Relaxed structures from a DFT study of NH3 adsorbed on Si0.5Ge0.5(100)-(2×1), with one H on each dimer atom

They can include metastable forms and reference structures, such as a clean host or a free molecule. Learned potentials proposed many of the starting structures, and made any amorphous part.

A slab (Ge28H27NSi28), relaxed in r2SCAN+rVV10 with the first 32 atoms held:
84
Lattice="11.0667 0 0 0 11.0667 0 0 0 28" pbc="T T F"
H 3.598 0.842 5.015
H 9.121 0.841 5.006
H 4.704 1.916 5.021
H 10.257 1.954 5.036
H 0.807 3.582 5.037
H 6.372 3.599 5.017
H 1.93 4.685 5.029
H 7.483 4.721 5.046
H 9.133 6.326 5.044
H 3.584 6.371 5
H 4.724 7.489 5.036
H 10.237 7.505 5.044
H 0.831 9.102 5.049
H 6.342 9.119 5.042
H 1.928 10.234 5.017
H 7.467 10.225 5.018
Ge 2.767 0 5.959
Ge 8.3 0 5.959
Si 0 2.767 5.959
Ge 5.533 2.767 5.959
Ge 2.767 5.533 5.959
Si 8.3 5.533 5.959
Si 0 8.3 5.959
Si 5.533 8.3 5.959
Si 1.383 1.383 7.343
Ge 6.917 1.383 7.343
Si 4.15 4.15 7.343
Ge 9.683 4.15 7.343
Si 1.383 6.917 7.343
Si 6.917 6.917 7.343
Ge 4.15 9.683 7.343
Ge 9.683 9.683 7.343
Si 2.725 2.806 8.674
Si 0.049 5.514 8.703
Ge 5.534 5.533 8.72
Ge 2.751 8.279 8.742
Si 8.259 8.303 8.688
Si 5.552 11.046 8.715
Ge 11.064 0.044 8.76
Ge 8.333 2.738 8.787
Ge 4.12 1.385 9.983
Ge 9.668 6.906 9.989
Si 1.366 4.126 10.132
Si 6.933 4.161 10.058
Si 1.389 9.698 10.059
Si 9.711 1.391 10.231
Ge 4.164 6.921 10.218
Ge 6.915 9.672 10.171
Si 8.281 5.543 11.35
Si 2.769 11.055 11.349
Ge 5.54 2.77 11.366
Ge 11.034 8.343 11.377
Si 0.034 2.758 11.575
Ge 2.727 5.494 11.606
Si 5.544 8.309 11.634
Ge 8.344 11.057 11.655
Si 1.458 1.283 12.815
Ge 9.633 4.235 12.842
Si 6.992 6.84 12.836
Si 4.085 9.774 12.828
Ge 6.832 1.435 12.945
Ge 4.223 4.08 12.934
Ge 1.284 6.987 12.914
Si 9.772 9.619 12.957
Si 4.979 0.465 14.1
Ge 3.249 2.187 14.134
Ge 7.766 3.341 14.148
Si 6.055 5.087 14.102
Si 10.532 6.04 14.125
Ge 8.804 7.763 14.123
Ge 2.277 8.867 14.113
Si 0.531 10.585 14.076
H 5.298 0.05 15.501
H 5.715 5.498 15.496
H 10.873 5.637 15.522
H 0.248 11.002 15.482
H 2.824 2.523 15.573
H 8.171 3.038 15.605
H 8.367 8.076 15.564
H 2.682 8.525 15.557
N 8.443 11.039 15.631
H 8.77 0.889 15.916
H 7.476 10.97 15.926
H 8.965 10.36 16.172

A slab (Ge28H27NSi28), relaxed in r2SCAN+rVV10 with the first 32 atoms held:
84
Lattice="11.0667 0 0 0 11.0667 0 0 0 28" pbc="T T F"
H 3.598 0.842 5.015
H 9.121 0.841 5.006
H 4.704 1.916 5.021
H 10.257 1.954 5.036
H 0.807 3.582 5.037
H 6.372 3.599 5.017
H 1.93 4.685 5.029
H 7.483 4.721 5.046
H 9.133 6.326 5.044
H 3.584 6.371 5
H 4.724 7.489 5.036
H 10.237 7.505 5.044
H 0.831 9.102 5.049
H 6.342 9.119 5.042
H 1.928 10.234 5.017
H 7.467 10.225 5.018
Ge 2.767 0 5.959
Ge 8.3 0 5.959
Si 0 2.767 5.959
Ge 5.533 2.767 5.959
Ge 2.767 5.533 5.959
Si 8.3 5.533 5.959
Si 0 8.3 5.959
Si 5.533 8.3 5.959
Si 1.383 1.383 7.343
Ge 6.917 1.383 7.343
Si 4.15 4.15 7.343
Ge 9.683 4.15 7.343
Si 1.383 6.917 7.343
Si 6.917 6.917 7.343
Ge 4.15 9.683 7.343
Ge 9.683 9.683 7.343
Si 2.725 2.806 8.674
Si 0.049 5.514 8.703
Ge 5.534 5.533 8.72
Ge 2.752 8.279 8.742
Si 8.259 8.304 8.689
Si 5.551 11.046 8.714
Ge 11.064 0.045 8.76
Ge 8.333 2.738 8.787
Ge 4.12 1.385 9.983
Ge 9.668 6.905 9.988
Si 1.365 4.126 10.132
Si 6.932 4.16 10.058
Si 1.39 9.699 10.059
Si 9.711 1.392 10.231
Ge 4.165 6.921 10.218
Ge 6.915 9.673 10.171
Si 2.769 11.055 11.35
Ge 5.541 2.768 11.366
Si 8.281 5.543 11.35
Ge 11.036 8.34 11.376
Si 0.034 2.759 11.576
Ge 2.728 5.493 11.606
Si 5.544 8.309 11.633
Ge 8.344 11.058 11.655
Si 1.459 1.284 12.816
Ge 9.632 4.235 12.843
Si 6.991 6.84 12.835
Si 4.086 9.774 12.828
Ge 6.833 1.436 12.946
Ge 4.224 4.078 12.934
Ge 1.286 6.986 12.913
Si 9.774 9.618 12.952
Si 4.983 0.463 14.101
Ge 3.252 2.185 14.135
Si 6.056 5.088 14.101
Si 10.532 6.041 14.125
Ge 8.804 7.764 14.12
Ge 2.279 8.865 14.112
Si 0.533 10.582 14.074
Ge 7.766 3.341 14.15
H 5.305 0.046 15.501
H 5.713 5.5 15.495
H 10.872 5.64 15.522
H 0.25 10.993 15.481
H 2.826 2.525 15.573
H 8.169 3.039 15.607
H 8.369 8.081 15.561
H 2.682 8.524 15.557
N 8.473 0.048 15.651
H 9.006 0.86 15.941
H 7.53 0.177 16.003
H 8.861 10.318 16.144

A slab (Ge28H27NSi28), relaxed in r2SCAN+rVV10 with the first 32 atoms held:
84
Lattice="11.0667 0 0 0 11.0667 0 0 0 28" pbc="T T F"
H 3.598 0.842 5.015
H 9.121 0.841 5.006
H 4.704 1.916 5.021
H 10.257 1.954 5.036
H 0.807 3.582 5.037
H 6.372 3.599 5.017
H 1.93 4.685 5.029
H 7.483 4.721 5.046
H 9.133 6.326 5.044
H 3.584 6.371 5
H 4.724 7.489 5.036
H 10.237 7.505 5.044
H 0.831 9.102 5.049
H 6.342 9.119 5.042
H 1.928 10.234 5.017
H 7.467 10.225 5.018
Ge 2.767 0 5.959
Ge 8.3 0 5.959
Si 0 2.767 5.959
Ge 5.533 2.767 5.959
Ge 2.767 5.533 5.959
Si 8.3 5.533 5.959
Si 0 8.3 5.959
Si 5.533 8.3 5.959
Si 1.383 1.383 7.343
Ge 6.917 1.383 7.343
Si 4.15 4.15 7.343
Ge 9.683 4.15 7.343
Si 1.383 6.917 7.343
Si 6.917 6.917 7.343
Ge 4.15 9.683 7.343
Ge 9.683 9.683 7.343
Si 2.725 2.806 8.674
Si 0.049 5.514 8.703
Ge 5.534 5.533 8.72
Ge 2.751 8.279 8.742
Si 8.259 8.303 8.688
Si 5.552 11.046 8.715
Ge 11.064 0.044 8.76
Ge 8.333 2.738 8.787
Ge 4.12 1.385 9.983
Ge 9.668 6.905 9.989
Si 1.365 4.126 10.132
Si 6.932 4.161 10.058
Si 1.389 9.698 10.059
Si 9.71 1.391 10.231
Ge 4.164 6.921 10.218
Ge 6.915 9.672 10.171
Si 2.769 11.055 11.349
Ge 5.54 2.77 11.366
Si 8.281 5.543 11.35
Ge 11.034 8.342 11.377
Si 0.034 2.758 11.575
Ge 2.727 5.494 11.606
Si 5.544 8.309 11.633
Ge 8.344 11.057 11.655
Si 1.458 1.283 12.815
Ge 9.633 4.235 12.843
Si 6.992 6.84 12.836
Si 4.085 9.774 12.828
Ge 6.832 1.436 12.945
Ge 4.222 4.08 12.934
Ge 1.284 6.987 12.913
Si 9.772 9.619 12.956
Si 4.979 0.465 14.1
Ge 3.25 2.187 14.135
Ge 7.766 3.341 14.149
Si 6.055 5.088 14.101
Si 10.531 6.04 14.125
Ge 8.803 7.764 14.122
Ge 2.278 8.866 14.113
Si 0.531 10.584 14.076
H 5.299 0.049 15.501
H 5.714 5.499 15.496
H 10.872 5.638 15.522
H 0.248 11 15.482
N 8.452 0.002 15.629
H 2.824 2.523 15.573
H 8.169 3.039 15.606
H 8.366 8.079 15.563
H 2.682 8.525 15.557
H 7.484 0.01 15.933
H 8.854 0.888 15.914
H 8.922 10.347 16.163

A slab (Ge28H27NSi28), relaxed in r2SCAN+rVV10 with the first 32 atoms held:
84
Lattice="11.0667 0 0 0 11.0667 0 0 0 28" pbc="T T F"
H 3.598 0.842 5.015
H 9.121 0.841 5.006
H 4.704 1.916 5.021
H 10.257 1.954 5.036
H 0.807 3.582 5.037
H 6.372 3.599 5.017
H 1.93 4.685 5.029
H 7.483 4.721 5.046
H 9.133 6.326 5.044
H 3.584 6.371 5
H 4.724 7.489 5.036
H 10.237 7.505 5.044
H 0.831 9.102 5.049
H 6.342 9.119 5.042
H 1.928 10.234 5.017
H 7.467 10.225 5.018
Ge 2.767 0 5.959
Ge 8.3 0 5.959
Si 0 2.767 5.959
Ge 5.533 2.767 5.959
Ge 2.767 5.533 5.959
Si 8.3 5.533 5.959
Si 0 8.3 5.959
Si 5.533 8.3 5.959
Si 1.383 1.383 7.343
Ge 6.917 1.383 7.343
Si 4.15 4.15 7.343
Ge 9.683 4.15 7.343
Si 1.383 6.917 7.343
Si 6.917 6.917 7.343
Ge 4.15 9.683 7.343
Ge 9.683 9.683 7.343
Si 2.726 2.811 8.672
Si 0.048 5.517 8.703
Ge 5.537 5.53 8.725
Ge 2.759 8.272 8.744
Si 8.255 8.301 8.686
Si 5.544 11.049 8.714
Ge 11.062 0.047 8.757
Ge 8.332 2.741 8.788
Ge 4.122 1.397 9.988
Ge 9.653 6.895 9.989
Si 1.397 9.701 10.046
Si 1.376 4.138 10.129
Si 6.935 4.162 10.069
Si 9.716 1.398 10.227
Ge 4.167 6.912 10.232
Ge 6.896 9.658 10.161
Ge 11.047 8.329 11.348
Si 2.765 11.063 11.342
Ge 5.554 2.764 11.381
Si 8.289 5.528 11.375
Si 0.045 2.781 11.559
Ge 2.745 5.478 11.637
Ge 8.323 11.05 11.612
Si 5.545 8.294 11.657
Si 1.457 1.308 12.794
Si 4.069 9.786 12.831
Ge 6.858 1.428 12.939
Ge 9.638 4.209 12.856
Si 7.004 6.814 12.874
Ge 1.272 6.998 12.921
Si 9.76 9.61 12.884
Ge 4.261 4.054 12.982
Si 0.446 10.655 14.031
Si 5.006 0.451 14.101
Ge 3.257 2.157 14.144
Ge 7.745 3.351 14.13
Si 10.524 6.038 14.126
H 3.92 7.049 14.118
Ge 8.814 7.786 14.12
Ge 2.183 8.96 14.099
Si 5.989 5.169 14.255
N 4.468 6.654 14.88
H 4.895 7.432 15.376
H 0.114 11.053 15.431
H 5.34 0.019 15.493
H 8.227 2.934 15.539
H 10.879 5.661 15.528
H 3.808 6.218 15.519
H 2.82 2.486 15.582
H 8.398 8.169 15.551
H 2.546 8.662 15.569
H 6.142 5.158 15.744
